Tetragonal TaW2Mo5 from first principles

The starting structure is a guess, made by putting other elements into another crystal's structure, and relaxing or resizing it with learned potentials.

r2SCAN: meta-GGA DFT (our DFT code), gave the structure
PBEsol: plane-wave DFT (our DFT code), relaxed for itself

Computing times, on virtual CPUs of a shared AMD EPYC server
Method | k-points | One run
r2SCAN (our DFT code) | 8×8×8 | 50 s on 1 CPU
PBEsol (our DFT code) | 8×8×8 | 37 s on 1 CPU
v2-sregTM (VASP) | 8×8×8 | not given
r2SCAN+SOC (our DFT code) | 8×8×8 | 3.6 min on 8 CPUs
HSE06 (our DFT code) | 7×7×7 | 74 s on 8 CPUs
One run is the wall time to compute the 8-atom cell from scratch, at fixed geometry with those k-points, plus any analysis of its bands, orbitals and charges, which differs between methods.

The resistivity is only the part that phonons cause in a perfect, ordered crystal, by the Boltzmann equation with harmonic phonons and no thermal expansion. In tests, half of 74 compounds measured 1.1 to 2 times r2SCAN's value, or 1.2 to 2.1 times PBEsol's, in part from their defects. A quarter measured more, carbides often several times as much, and a few about a third less than was computed. Spin-orbit coupling is left out, and can matter with Ta or W: in tests with Ta, W, Re, Ir and Pt, leaving it out put the resistivity 4 to 36% low. The mean over directions is the inverse of the mean conductivity, and is near a polycrystal's value.

The crystal is tetragonal (I4/mmm). Its primitive cell in JSON:
{"lattice_angstrom": [[-3.171, 3.171, 3.1711], [3.171, -3.171, 3.1711], [3.171, 3.171, -3.1711]], "species": ["Mo", "Mo", "Mo", "Mo", "Mo", "Ta", "W", "W"], "fractional": [[0.5, 0.5, 0.0], [0.5, 0.5, 0.5], [0.5, 0.0, 0.0], [0.0, 0.0, 0.5], [0.0, 0.5, 0.0], [0.0, 0.0, 0.0], [0.5, 0.0, 0.5], [0.0, 0.5, 0.5]]}

Property | Method and value
Formation energy (eV/atom) | r2SCAN gives −0.077, PBEsol gives −0.076
Volume per atom (Å³) | r2SCAN gives 15.94, PBEsol gives 15.65
Resistivity from phonons at 300 K (mean over directions), in μΩ cm | r2SCAN gives 4.63, PBEsol gives 4.42
Bulk modulus (GPa) | PBEsol gives 284

It has no band gap in r2SCAN. It has none in HSE06 either.

At 0 K, r2SCAN finds no imaginary vibration in a supercell of 64 atoms.